Relaxed structures: amorphous SiO2/HfO2 with an oxide layer of 75% Mo and 25% Y

Each slab has the added oxide between SiO2 below and HfO2 above. Learned potentials melted, quenched and relaxed it. DFT then relaxed only its middle, for up to 12 steps.

A slab (Hf24Mo6O117Si24Y2), relaxed in r2SCAN:
173
Lattice="10.5 0 0 0 10.5 0 0 0 31" pbc="T T F"
O 8.393 4.509 5.404
O 8.244 7.063 5.394
O 7.973 9.884 5.478
O 0.347 5.81 5.615
O 7.394 2.097 5.746
O 5.726 4.216 5.879
O 3.001 4.612 5.908
Si 9.213 5.822 5.93
O 9.852 1.128 6.082
Si 7.237 3.66 6.182
Si 8.273 8.459 6.235
Si 8.248 0.815 6.254
O 0.649 3.451 6.325
Si 1.443 4.853 6.418
O 4.195 2.248 6.515
Si 4.308 3.884 6.602
O 9.821 8.393 6.672
Si 0.405 1.994 6.962
O 1.873 1.411 7.213
O 1.326 9.439 7.482
Si 3.43 1.327 7.602
O 9.158 5.789 7.557
O 7.431 8.527 7.65
O 3.8 10.243 7.707
O 7.784 0.582 7.808
O 7.485 3.846 7.795
O 1.698 5.361 7.949
Si 0.031 8.687 8.074
O 4.382 4.26 8.206
O 3.086 7.684 8.269
Si 2.68 9.255 8.33
O 10.147 2.132 8.357
Si 8.338 4.94 8.653
Si 7.905 9.722 8.689
Si 1.965 6.646 8.888
O 0.535 7.417 8.945
O 9.495 9.501 9.019
O 3.798 1.893 9.074
Si 4.433 3.322 9.545
O 7.286 5.727 9.604
O 9.324 4.234 9.683
Si 10.102 2.834 9.815
O 2.474 9.766 9.852
O 6.942 9.805 9.954
O 5.921 3.519 10.211
O 1.062 3.297 10.327
O 2.15 5.952 10.362
O 9.278 1.881 10.828
O 3.527 3.816 10.757
Si 6.559 4.893 10.801
Si 2.053 4.384 11.008
O 0.587 0.212 11.409
Si 1.995 9.94 11.394
O 5.47 5.878 11.493
Si 7.084 9.688 11.556
Si 9.666 0.715 11.903
O 8.63 9.968 11.914
O 7.646 4.611 11.996
O 6.569 8.224 11.98
O 1.87 8.495 12.025
O 2.981 0.462 12.224
O 6.198 0.292 12.321
O 1.8 4.669 12.544
Si 5.77 6.995 12.635
Y 2.163 6.716 12.984
O 9.728 5.989 13.164
O 4.36 7.345 13.343
O 9.67 1.378 13.375
Mo 8.308 5.213 13.653
O 6.809 6.343 13.732
Si 3.151 0.805 13.793
Si 6.002 0.495 13.924
O 4.649 1.393 14.084
O 8.464 3.496 14.231
O 2.101 1.927 14.383
O 10.488 9.357 14.424
O 7.28 1.23 14.559
Si 8.753 1.899 14.593
O 5.771 9.564 14.645
O 2.955 9.94 14.628
O 2.112 7.499 15.103
Hf 4.212 8.506 15.184
O 0.377 4.131 15.474
O 3.103 4.417 15.632
O 8.538 5.707 15.569
Mo 1.78 3.205 15.706
Mo 0.789 8.652 15.73
O 4.711 6.497 15.889
O 9.458 1.802 16.017
O 10.054 7.674 16.574
O 1.389 9.887 16.864
Mo 4.091 5.416 17.098
O 4.121 8.872 17.098
O 4.871 3.567 17.226
Mo 9.062 5.951 17.294
O 1.782 2.621 17.353
O 6.947 1.76 17.476
O 2.655 6.014 17.87
O 8.141 4.44 18.022
Y 9.167 2.294 18.063
O 0.093 5.663 18.099
O 7.953 6.946 18.216
O 4.106 1.168 18.299
Mo 5.524 2.249 18.3
O 5.215 5.859 18.425
Hf 2.981 9.759 18.378
O 1.72 8.352 19.018
O 9.163 0.432 19.314
O 1.518 0.537 19.251
O 0.088 3.401 19.364
Hf 6.892 5.497 19.527
O 5.828 3.557 19.613
O 6.205 0.754 19.824
Hf 1.529 6.41 19.783
Hf 1.775 2.439 19.902
Hf 0.177 9.563 19.901
O 2.871 4.206 20.021
O 10.235 7.544 20.061
O 4.064 9.376 20.128
O 6.742 7.448 20.317
O 8.538 5.416 20.648
O 8.412 2.565 20.7
Hf 7.899 0.729 20.896
O 3.075 6.905 20.879
O 3.399 1.912 21.041
Hf 4.445 3.803 21.232
Hf 9.84 3.901 21.201
Hf 8.619 7.451 21.229
Hf 4.858 7.682 21.193
Hf 4.73 0.462 21.252
O 5.493 5.585 21.367
O 8.861 9.463 21.366
O 0.707 5.54 21.556
O 1.074 9.675 21.584
O 0.803 2.437 21.667
O 5.765 2.221 21.785
O 5.787 9.351 22.049
O 7.692 6.686 22.827
O 10.042 7.574 22.956
O 9.598 3.631 23.196
O 4.432 4.01 23.299
O 7.063 0.628 23.408
O 9.77 0.733 23.437
O 6.961 4.075 23.418
O 4.5 7.48 23.424
Hf 0.357 9.54 23.373
O 4.45 0.63 23.459
O 1.678 4.103 23.642
Hf 1.009 6.099 23.625
Hf 5.94 2.357 23.795
Hf 6.046 5.89 23.825
Hf 0.608 2.301 23.902
O 1.75 0.444 23.967
Hf 5.847 9.569 24.138
O 1.772 8.047 24.172
Hf 8.621 7.311 24.497
O 6.645 7.838 24.627
Hf 8.532 4.003 24.82
O 9.925 5.736 24.832
Hf 3.226 4.106 24.945
O 9.36 9.211 24.935
Hf 8.4 0.69 24.973
Hf 3.325 0.826 25.106
Hf 3.466 7.452 25.082
O 4.573 2.427 25.335
O 7.294 2.442 25.303
O 4.651 5.718 25.344
O 7.495 5.677 25.322
O 2.197 5.861 25.386
O 2.095 2.436 25.507
O 9.769 2.36 25.455
O 4.027 9.407 25.53
O 6.784 10.247 25.713

A slab (Hf24Mo6O117Si24Y2), relaxed in r2SCAN:
173
Lattice="10.5 0 0 0 10.5 0 0 0 30" pbc="T T F"
O 4.413 2.258 5.063
O 3.94 5.146 5.113
O 2.058 3.404 5.252
O 4.41 7.723 5.367
O 2.868 0.084 5.523
O 1.858 6.798 5.522
O 5.436 10.142 5.454
Si 3.628 3.621 5.597
O 9.622 7.086 5.571
O 7.02 7.79 5.729
Si 4.308 0.776 5.811
O 0.536 1.276 5.76
Si 3.434 6.524 5.849
O 0.703 9.109 5.941
Si 5.616 8.594 6.018
O 10.113 3.799 6.092
Si 0.883 2.815 6.181
O 7.891 5.193 6.201
Si 0.564 7.515 6.199
Si 8.194 6.815 6.322
Si 1.424 10.497 6.26
O 8.135 2.381 6.913
Si 8.693 3.921 6.866
O 3.928 3.719 7.186
O 4.317 1.161 7.403
O 3.536 6.479 7.459
O 5.439 8.671 7.635
O 1.507 2.741 7.697
O 0.491 7.145 7.795
O 1.609 0.13 7.882
O 6.822 0.281 7.931
O 8.406 7.182 7.903
Si 4.563 2.6 8.14
Si 7.302 1.797 8.197
O 6.127 2.892 8.238
O 8.848 4.271 8.426
Si 1.221 1.483 8.684
Si 9.74 7.282 8.841
Si 6.03 9.64 8.785
O 10.141 1.542 8.912
Si 3.289 6.858 8.997
O 2.463 8.292 9.063
O 9.72 8.708 9.641
O 4.65 10.111 9.561
O 7.806 1.774 9.74
O 4.098 2.658 9.652
O 2.813 5.586 9.889
O 9.806 6.074 9.948
O 6.937 8.952 9.911
Si 8.938 4.694 9.969
O 4.484 7.523 9.956
Si 3.611 8.951 10.045
O 1.918 1.516 10.162
Si 9.324 1.826 10.27
O 7.459 5.07 10.518
O 9.547 3.382 10.778
Si 3.197 2.223 10.902
Si 9.688 9.393 11.129
O 9.654 0.539 11.197
O 4.979 5.02 11.399
Si 3.352 5.109 11.363
O 2.976 9.385 11.43
Si 6.869 8.703 11.516
O 2.771 3.608 11.633
Si 6.449 5.582 11.663
O 6.481 7.18 11.902
O 0.508 8.833 11.861
O 4.013 1.302 11.96
O 8.39 8.936 11.989
O 5.843 9.759 12.19
O 2.884 6.126 12.55
Si 4.698 0.161 12.902
O 7.025 4.923 13.069
Mo 1.889 9.233 13.06
O 9.422 6.473 13.349
O 1.148 0.078 13.704
O 3.642 9.742 13.732
O 1.149 4.561 13.797
O 5.406 0.945 14.19
Mo 8.288 5.592 14.234
O 1.643 7.822 14.152
Mo 2.079 5.854 14.305
O 9.237 4.37 15.133
O 3.531 5.26 15.185
O 7.539 6.714 15.383
O 0.922 2.342 15.518
Mo 4.905 0.519 15.941
O 1.265 6.12 16.034
O 7.596 9.86 15.992
O 3.159 0.975 16.067
O 5.125 9.293 16.209
O 10.308 9.431 16.45
O 9.133 1.606 16.645
O 5.836 1.565 16.907
Mo 1.772 2.091 16.941
O 7.193 3.807 16.867
Mo 8.922 10.38 16.969
Hf 9.15 3.761 17.099
Y 6.613 7.809 17.064
Hf 3.028 5.503 17.222
O 3.441 7.421 17.214
O 3.019 3.374 17.272
Y 0.102 7.397 17.571
O 9.391 5.594 17.904
O 1.229 0.679 18.044
O 0.554 3.24 17.985
O 8.486 8.504 18.041
O 4.321 0.092 18.419
O 6.915 5.944 18.494
Hf 6.277 3.942 18.556
O 4.579 5.143 18.575
O 1.544 5.701 18.64
Hf 3.525 8.737 18.685
O 8.492 0.367 18.847
O 5.451 8.14 18.88
O 1.485 8.537 19.071
O 8.376 3.514 19.168
O 6.229 2.234 19.77
Hf 1.335 3.609 19.895
Hf 8.533 5.725 19.881
O 2.615 2.048 20.006
O 9.882 7.317 19.964
Hf 8.413 8.927 20.026
Hf 1.341 0.415 20.059
Hf 4.921 0.785 20.137
Hf 5.399 6.503 20.082
Hf 8.418 1.77 20.242
O 10.413 2.041 20.324
Hf 1.55 6.733 20.34
O 3.469 7.347 20.25
O 7.263 7.376 20.498
O 6.617 4.821 20.642
O 3.166 10.049 20.639
O 6.68 10.19 20.635
O 2.721 4.844 20.714
O 10.317 4.824 20.675
O 10.075 9.949 20.707
O 1.395 0.831 22.285
O 4.896 0.829 22.282
O 8.397 0.829 22.283
O 1.395 6.082 22.292
O 4.895 6.08 22.287
O 8.4 6.079 22.29
O 1.398 3.556 22.485
O 4.896 3.555 22.483
O 8.399 3.554 22.482
O 1.398 8.804 22.482
O 4.898 8.803 22.479
O 8.402 8.802 22.482
Hf 3.147 4.67 22.775
Hf 6.649 4.667 22.773
Hf 10.148 4.67 22.776
Hf 3.148 9.918 22.767
Hf 6.65 9.917 22.767
Hf 10.149 9.918 22.769
Hf 1.397 2.082 23.871
Hf 4.897 2.08 23.868
Hf 8.398 2.08 23.869
Hf 1.398 7.334 23.875
Hf 4.898 7.333 23.871
Hf 8.4 7.332 23.873
O 3.15 0.787 24.238
O 6.648 0.788 24.236
O 10.145 0.786 24.241
O 3.153 6.039 24.247
O 6.645 6.039 24.242
O 3.146 3.228 24.298
O 6.648 3.228 24.296
O 10.148 3.227 24.298
O 10.146 6.037 24.251
O 3.147 8.48 24.295
O 6.649 8.48 24.294
O 10.15 8.479 24.298

A slab (Hf24Mo6O117Si24Y2), relaxed in r2SCAN:
173
Lattice="10.5 0 0 0 10.5 0 0 0 31" pbc="T T F"
O 0.461 9.756 5.467
O 0.655 1.933 5.573
O 9.621 7.134 5.663
O 3.019 0.403 5.9
O 9.746 4.379 5.967
Si 1.363 0.512 6.077
Si 9.87 8.713 6.161
O 8.379 9.39 6.151
Si 10.28 2.947 6.558
Si 9.252 5.818 6.61
O 5.738 10.232 6.58
O 7.651 5.815 7.016
O 3.642 8.702 7.018
Si 4.124 10.233 6.958
O 8.962 2.128 7.096
O 4.944 6.432 7.094
Si 7.14 9.61 7.208
O 2.16 6.698 7.557
O 0.056 8.493 7.614
O 1.25 0.537 7.693
Si 3.674 7.267 7.729
Si 6.43 6.566 7.808
O 0.745 3.134 7.873
O 6.796 8.162 7.872
O 10.139 5.967 7.967
Si 0.728 7.141 8.209
O 7.773 0.113 8.321
O 4.055 0.388 8.451
Si 8.644 1.46 8.547
Si 0.999 1.764 8.73
O 6.143 5.999 9.33
O 3.961 7.389 9.324
O 10.042 1.312 9.362
O 7.758 2.497 9.38
O 0.858 7.48 9.766
O 2.074 1.726 9.874
Si 4.711 0.552 9.968
O 5.385 2.023 10.202
O 5.841 9.895 10.239
Si 4.962 6.575 10.32
Si 6.864 2.466 10.707
O 4.127 5.433 11.099
O 1.414 9.728 11.144
O 3.654 0.392 11.209
Si 2.061 0.726 11.184
Si 1.125 8.117 11.215
O 7.931 8.388 11.287
O 7.116 3.902 11.418
Si 6.403 8.937 11.432
O 1.734 4.412 11.477
O 5.494 7.601 11.453
O 7.39 1.385 11.803
O 9.79 3.518 11.811
O 2.275 7.148 11.827
Si 2.762 5.59 11.975
O 8.639 5.915 12.084
O 1.266 1.721 12.202
O 10.334 7.948 12.167
Si 0.836 3.31 12.3
Si 8.446 4.322 12.269
Si 8.808 7.5 12.339
O 6.394 9.744 12.849
Si 7.082 0.671 13.215
O 3.611 2.611 13.202
O 2.971 5.381 13.566
O 8.161 3.902 13.812
O 0.958 3.747 13.853
O 8.33 7.8 13.873
O 8.431 0.688 14.101
O 5.979 1.447 14.124
Mo 4.245 1.879 14.58
O 3.299 0.463 14.973
Mo 1.742 5.047 14.995
O 0.477 6.164 14.996
O 0.516 0.113 15.37
O 7.807 5.695 15.536
O 9.704 2.56 15.585
Mo 9.39 0.493 15.749
Mo 8.327 3.796 15.701
Mo 7.975 7.469 15.692
O 4.082 3.055 15.93
O 3.092 5.99 16.008
O 8.66 9.399 15.962
O 6.409 7.903 16.084
O 6.975 2.943 16.209
O 1.528 3.942 16.424
Y 2.271 10.134 16.905
O 3.684 8.412 16.981
O 9.035 7.247 17.23
O 9.118 4.332 17.286
O 9.256 1.092 17.483
O 1.578 1.61 17.513
Mo 3.493 6.78 17.63
O 0.597 8.985 17.697
Hf 3.159 2.796 17.78
Hf 0.068 2.977 17.835
O 4.098 0.92 17.898
O 4.625 5.337 18.067
Si 9.75 8.336 18.245
O 1.857 6.539 18.299
O 8.585 9.372 18.701
O 1.686 3.773 18.872
O 4.102 7.42 19.371
O 9.923 2.178 19.623
O 10.003 7.379 19.629
O 3.967 2.698 19.672
Hf 8.687 0.533 19.789
Hf 4.82 0.799 19.794
O 6.801 1.44 19.79
O 6.882 4.419 19.775
O 10.07 4.681 19.832
O 6.88 7.032 19.848
Hf 5.216 5.712 20.047
Hf 1.365 5.579 20.054
O 2.884 10.428 20.144
Hf 8.406 5.686 20.244
O 0.136 10.239 20.242
O 3.287 5.249 20.525
O 5.364 9.565 20.789
Si 1.518 0.192 20.967
Y 3.405 8.369 21.246
Hf 6.785 2.97 21.319
O 8.426 9.533 21.318
Hf 10.15 3.166 21.39
Hf 6.791 8.324 21.379
Hf 10.239 8.457 21.437
Hf 3.38 3.438 21.472
O 1.399 4.163 21.646
O 1.345 6.987 21.575
O 1.484 1.632 21.708
O 5.221 4.29 21.666
O 8.449 4.267 21.727
O 4.969 1.724 21.773
O 8.569 1.695 21.777
O 5.141 7.017 21.831
O 8.607 6.975 21.843
O 1.516 9.476 22.04
O 3.277 2.826 23.481
O 6.779 2.827 23.481
O 10.28 2.825 23.483
O 3.281 8.076 23.479
O 6.783 8.078 23.478
O 10.283 8.078 23.477
O 3.279 0.299 23.674
O 6.782 0.301 23.675
O 10.28 0.298 23.677
O 3.281 5.55 23.676
O 6.778 5.549 23.676
O 10.277 5.55 23.678
Hf 1.529 1.413 23.965
Hf 5.031 1.414 23.963
Hf 8.531 1.415 23.966
Hf 1.529 6.663 23.961
Hf 5.03 6.665 23.962
Hf 8.527 6.663 23.963
Hf 3.279 4.077 25.066
Hf 6.777 4.077 25.066
Hf 10.278 4.077 25.067
Hf 3.279 9.327 25.063
Hf 6.781 9.328 25.063
Hf 10.28 9.325 25.064
O 1.53 2.781 25.438
O 5.029 2.781 25.436
O 8.531 2.783 25.438
O 1.529 8.032 25.432
O 5.032 8.033 25.433
O 8.53 8.032 25.434
O 1.529 5.223 25.489
O 5.029 5.223 25.49
O 8.526 5.223 25.492
O 1.53 10.473 25.491
O 5.029 10.473 25.488
O 8.529 10.474 25.492

A slab (Hf24Mo6O117Si24Y2), relaxed in r2SCAN:
173
Lattice="10.5 0 0 0 10.5 0 0 0 30" pbc="T T F"
O 3.448 8.718 5.099
O 6.03 9.548 5.229
O 0.634 7.739 5.254
O 8.596 8.468 5.588
O 4.009 0.845 5.696
Si 2.166 7.961 5.825
Si 4.506 9.771 5.81
O 7.993 0.663 5.861
O 9.42 3.087 5.979
Si 7.485 9.611 6.002
O 9.349 5.873 6.071
O 2.666 6.396 6.051
Si 9.773 7.464 6.143
O 10.472 0.589 6.245
O 3.148 3.468 6.163
Si 9.185 1.55 6.539
Si 3.411 1.947 6.758
Si 9.834 4.478 6.784
Si 2.521 4.906 6.759
O 0.948 4.583 6.933
O 1.863 9.152 6.939
Si 1.078 0.036 7.301
O 2.069 1.305 7.416
O 4.611 9.432 7.408
O 7.209 9.273 7.565
O 10.144 7.732 7.72
O 8.902 1.745 8.139
O 4.399 2.02 8.056
O 3.348 5.159 8.117
O 9.188 4.302 8.273
Si 5.838 8.989 8.363
O 0.243 10.16 8.641
O 5.655 7.423 8.751
Si 10.448 8.633 9.056
Si 9.073 2.947 9.214
Si 4.744 1.096 9.379
O 5.712 10.24 9.428
O 5.451 5.135 9.63
Si 3.807 5.272 9.671
O 3.338 6.821 9.877
O 1.207 8.168 9.945
O 3.353 0.547 10.036
O 10.498 2.732 9.951
Si 6.162 6.511 9.971
O 9.181 8.531 10.079
O 7.753 6.366 10.176
O 5.427 2.217 10.287
O 7.942 2.899 10.371
Si 2.426 7.673 10.852
Si 8.671 7.351 11.045
O 3.447 4.575 11.054
Si 6.611 2.636 11.303
O 5.681 7.297 11.29
O 2.203 2.398 11.401
Si 0.69 2.914 11.391
Si 2.786 0.898 11.506
O 3.451 8.73 11.559
O 0.699 4.461 11.743
O 9.818 6.562 11.792
O 1.458 0.039 11.947
O 1.862 6.819 12.117
O 6.224 3.926 12.166
O 6.653 1.317 12.313
Si 4.8 8.187 12.296
Si 0.611 5.876 12.416
O 7.868 7.981 12.355
O 3.973 0.977 12.611
O 10.42 2.106 12.569
O 9.33 10.324 12.742
O 5.591 9.452 12.914
Si 0.319 0.596 12.991
Y 4.452 4.675 12.959
Si 5.456 0.585 13.162
O 4.45 7.023 13.376
Mo 8.533 9.025 13.693
O 0.532 5.662 14.025
O 9.843 8.204 14.418
O 0.683 0.24 14.462
O 5.615 0.897 14.725
O 4.913 3.412 14.781
O 2.705 8.469 14.919
O 7.48 9.461 15.024
O 1.971 2.68 15.212
O 3.042 5.715 15.304
Mo 3.896 7.196 15.321
O 7.503 2.763 15.376
O 5.828 6.616 15.471
O 8.604 5.63 15.587
Mo 10.359 5.717 15.735
Mo 5.936 2.474 15.899
Y 0.948 9.4 16.039
O 0.247 4.347 16.639
O 0.231 7.164 16.739
O 9.405 0.006 16.777
O 3.942 1.433 16.847
Mo 2.391 2.36 16.818
Hf 6.992 6.011 16.87
O 4.162 7.753 16.976
O 1.385 0.695 17.144
O 5.917 3.977 17.237
Hf 7.586 9.884 17.173
O 6.358 1.039 17.357
O 3.044 3.926 17.381
O 8.055 7.81 17.376
Hf 10.319 0.815 18.488
O 8.352 5.389 18.531
O 1.241 2.506 18.605
O 5.854 6.239 18.554
O 0.547 9.215 18.553
O 5.999 9.253 18.568
O 9.169 2.615 18.741
O 3.371 9.524 18.687
Hf 4.467 4.424 18.838
O 3.269 6.116 18.761
Hf 9.767 7.634 18.841
Hf 4.701 0.598 18.867
O 0.222 5.811 19.026
Hf 4.403 7.794 19.027
O 8.506 10.145 19.094
O 4.14 2.468 19.273
Mo 9.545 4.193 19.449
O 8.295 7.613 20.199
Hf 1.887 9.48 20.223
Hf 2.269 2.418 20.339
Hf 7.028 5.926 20.272
Hf 1.9 6.025 20.261
Hf 7.09 9.375 20.306
O 2.965 4.318 20.446
O 3.111 0.603 20.501
O 0.513 0.678 20.483
O 5.829 0.443 20.563
O 5.645 4.524 20.557
O 0.465 7.754 20.643
O 3.005 7.777 20.553
O 0.446 4.041 20.676
O 5.766 7.686 20.692
O 8.417 4.343 20.769
O 1.649 5.955 22.348
O 1.647 2.466 22.353
O 6.896 2.456 22.354
O 6.898 5.959 22.351
O 1.649 9.458 22.352
O 6.899 9.453 22.353
O 4.371 2.456 22.547
O 9.62 2.461 22.544
O 4.373 5.956 22.544
O 9.622 5.958 22.541
O 4.373 9.455 22.544
O 9.624 9.461 22.547
Hf 0.237 0.712 22.837
Hf 5.488 0.705 22.837
Hf 0.24 4.21 22.834
Hf 5.488 4.207 22.837
Hf 0.24 7.707 22.832
Hf 5.491 7.705 22.837
Hf 2.903 2.458 23.935
Hf 8.153 2.458 23.937
Hf 2.904 5.955 23.933
Hf 8.156 5.956 23.934
Hf 2.904 9.454 23.934
Hf 8.155 9.456 23.936
O 1.61 0.713 24.306
O 6.86 0.707 24.307
O 1.612 4.213 24.31
O 6.863 4.21 24.307
O 1.613 7.707 24.304
O 6.863 7.708 24.311
O 4.051 0.704 24.36
O 9.301 0.709 24.362
O 4.053 4.206 24.36
O 9.304 4.208 24.36
O 4.053 7.705 24.361
O 9.305 7.706 24.357

A slab (Hf24Mo6O117Si24Y2), relaxed in r2SCAN:
173
Lattice="10.5 0 0 0 10.5 0 0 0 30" pbc="T T F"
O 0.962 0.732 5.117
O 6.463 9.793 5.064
O 8.982 10.395 5.124
O 3.79 0.089 5.345
O 8.366 7.775 5.301
O 9.45 2.54 5.365
O 7.145 3.904 5.444
Si 7.912 9.303 5.643
Si 9.97 1.032 5.725
O 9.337 5.275 5.674
O 4.889 5.607 5.748
O 4.597 8.189 5.792
Si 5.062 9.721 5.902
Si 2.286 0.317 5.981
O 4.737 3.018 5.988
Si 8.681 3.822 6.012
Si 5.747 4.28 6.179
Si 9.066 6.73 6.356
Si 4.341 6.861 6.653
O 0.046 7.358 6.686
O 1.889 9.407 6.693
O 2.49 1.681 6.855
O 2.732 6.909 6.998
Si 3.699 2.698 7.177
O 9.979 0.842 7.341
Si 1.471 7.931 7.25
O 7.829 9.237 7.276
O 5.452 10.163 7.441
O 8.748 3.639 7.632
O 8.011 6.479 7.616
O 3.157 4.156 7.718
O 6.177 4.528 7.73
O 5.326 6.929 7.962
Si 6.609 5.971 8.337
Si 6.807 9.943 8.331
O 4.516 2.015 8.396
O 0.675 4.201 8.356
O 7.659 0.754 8.793
Si 9.302 0.814 8.821
O 1.267 8.17 8.829
Si 9.717 3.718 8.911
Si 2.156 4.147 8.964
O 9.72 2.218 9.549
O 6.562 9.009 9.613
O 9.844 9.968 9.55
O 2.37 2.735 9.737
Si 3.77 1.898 9.872
O 9.211 4.873 9.937
O 2.528 5.379 9.934
O 6.798 6.32 9.912
Si 0.345 8.769 10.008
O 3.393 0.409 10.379
O 9.987 7.47 10.533
Si 6.323 7.742 10.573
O 4.766 7.615 10.943
O 4.654 2.666 11.014
Si 9.754 5.938 11.039
O 1.313 9.39 11.126
Si 2.159 5.438 11.513
O 0.579 5.255 11.648
Si 2.523 10.332 11.671
O 7.117 7.998 11.971
O 2.588 6.854 12.118
O 2.842 4.202 12.289
O 8.756 6.035 12.303
Si 3.892 7.775 12.287
Si 4.243 3.379 12.404
O 3.506 9.308 12.511
O 2.031 0.999 12.62
O 5.355 4.63 12.662
O 8.078 2.649 13.107
Si 8.018 7.237 13.065
O 4.748 7.105 13.526
O 4.21 2.547 13.733
O 8.803 8.215 14.076
Mo 5.483 5.532 14.229
O 0.722 6.519 14.31
O 7.182 6.459 14.286
Y 2.347 1.865 14.514
Mo 8.088 3.126 14.719
O 6.547 4.08 15.024
O 9.429 4.33 14.977
O 0.403 0.565 15.119
O 4.241 5.189 15.341
O 3.886 0.444 15.426
O 1.545 4.06 15.398
Mo 0.409 5.461 15.566
O 8.335 1.704 15.713
Hf 8.194 7.836 15.937
O 3.4 8.131 15.949
O 6.197 7.616 16.288
Mo 10.057 0.482 16.614
O 8.725 9.653 16.554
O 9.353 6.397 16.662
Mo 4.24 1.067 17.025
O 2.828 2.207 16.961
O 1.261 6.138 17.047
O 5.547 2.192 17.144
Mo 4.584 7.966 17.115
O 10.366 2.147 17.261
O 5.191 9.788 17.384
Y 2.845 4.467 17.494
O 0.695 9.991 17.59
O 4.332 6.255 17.77
Hf 10.354 6.054 18.822
O 1.15 4.429 18.887
O 3.775 8.428 18.899
O 4.037 0.825 18.997
O 9.173 4.393 18.997
O 9.185 7.891 19.009
O 4.184 4.086 19.095
O 9.507 0.687 19.22
O 6.628 0.809 19.238
Hf 10.484 2.75 19.238
O 6.625 4.288 19.213
O 6.3 7.731 19.173
Hf 0.073 9.357 19.513
Hf 5.515 9.618 19.536
Hf 5.527 2.58 19.558
Hf 5.332 5.807 19.566
O 1.173 7.399 19.673
O 1.571 1.965 19.981
O 1.699 9.719 20.628
Hf 8.088 0.807 20.693
Hf 8.056 4.353 20.708
Hf 7.954 7.723 20.687
Hf 2.838 7.952 20.663
Hf 2.926 0.904 20.753
O 6.979 9.521 20.941
O 7.004 2.567 20.976
O 6.855 6.034 21.006
O 9.448 6.088 20.963
O 4.068 6.352 20.995
O 9.497 2.646 21.052
O 4.221 9.586 21.137
O 4.35 2.303 21.157
O 9.452 9.485 21.167
O 3.035 0.828 22.811
O 8.288 0.834 22.797
O 3.035 4.318 22.818
O 8.288 4.33 22.797
O 3.038 7.816 22.81
O 8.29 7.828 22.794
O 0.312 0.83 23.006
O 5.558 0.83 22.994
O 0.313 4.328 23.009
O 5.56 4.328 23
O 0.316 7.831 23.001
O 5.561 7.826 22.991
Hf 4.44 2.578 23.297
Hf 9.697 2.58 23.289
Hf 4.443 6.076 23.296
Hf 9.698 6.08 23.285
Hf 4.445 9.576 23.288
Hf 9.7 9.58 23.286
Hf 1.78 0.826 24.398
Hf 7.029 0.831 24.38
Hf 1.778 4.325 24.402
Hf 7.032 4.33 24.382
Hf 1.78 7.825 24.395
Hf 7.031 7.83 24.377
O 8.32 6.084 24.749
O 8.319 9.581 24.747
O 0.628 2.577 24.826
O 3.071 2.57 24.775
O 5.88 2.58 24.816
O 8.319 2.584 24.754
O 0.628 6.08 24.822
O 3.071 6.075 24.77
O 5.88 6.083 24.816
O 0.629 9.578 24.823
O 3.072 9.571 24.759
O 5.88 9.58 24.809
